Relaxed surfaces of LuAuS2 (R-3m)

Miller indices refer to the conventional cell with roughly a = 4.0 Å, c = 22.1 Å. A slab's termination, or an adsorbate's site, needn't be the most stable one. Unless it was free, the lattice is the bulk crystal's, which may come from another functional.

A (01-12) slab (5 Au, 5 Lu and 10 S atoms), relaxed in r2SCAN:
20
Lattice="3.9687 0 0 0 7.7003 0 0 0 29.7268" pbc="T T F"
S 0 0.751 7.684
Au 0 2.917 8.453
Lu 1.984 7.041 8.54
S 0 5.186 8.881
S 1.984 7.293 11.098
Lu 0 5.561 11.542
Au 1.984 1.782 11.691
S 1.984 3.973 12.275
S 0 6.293 14.16
Au 0 0.782 14.863
Lu 1.984 4.632 14.863
S 0 2.971 15.566
S 1.984 5.292 17.452
Au 1.984 7.482 18.036
Lu 0 3.704 18.185
S 1.984 1.971 18.629
S 0 4.078 20.846
Lu 1.984 2.224 21.186
Au 0 6.348 21.274
S 0 0.813 22.043

A (01-15) slab (12 Au, 12 Lu and 24 S atoms), relaxed in r2SCAN:
48
Lattice="7.9374 0 0 1.9844 9.3198 0 0 0 31.5068" pbc="T T F"
S 1.954 4.856 8.729
S 5.975 4.74 8.768
S 5.94 1.353 8.922
S 1.998 1.35 9.012
Au 7.888 8.35 9.236
Lu 8.005 3.128 9.27
Lu 3.895 3.165 9.271
Au 6.079 6.498 10.247
Au 1.849 6.572 10.24
Lu 1.985 0.793 11.547
Lu 5.944 0.809 11.61
S 5.936 8.291 11.729
S 3.965 2.612 11.792
S 7.933 2.599 11.795
S 1.99 8.322 11.754
Au 7.936 4.443 13.137
Au 3.967 4.432 13.166
S 1.994 0.578 14.285
S 5.944 0.583 14.313
S 7.945 6.311 14.443
Lu 1.986 8.13 14.432
Lu 5.952 8.108 14.411
S 3.961 6.308 14.461
Au 2.007 2.357 15.74
Au 5.93 2.365 15.766
S 5.96 7.734 17.046
Lu 3.97 5.934 17.096
Lu 7.935 5.911 17.075
S 1.977 7.731 17.064
S 1.993 4.138 17.194
S 5.944 4.143 17.222
Au 3.97 0.289 18.341
Au 7.938 0.278 18.37
S 3.972 2.11 19.715
S 7.942 2.123 19.712
S 7.932 5.72 19.753
S 3.986 5.75 19.778
Lu 1.993 3.913 19.897
Lu 5.952 3.929 19.96
Au 3.843 7.543 21.26
Au 8.073 7.47 21.267
Lu 4.043 1.556 22.235
Lu 7.87 1.594 22.237
Au 2.033 5.691 22.271
S 5.939 3.372 22.495
S 1.998 3.369 22.585
S 3.947 9.302 22.738
S 7.967 9.185 22.778
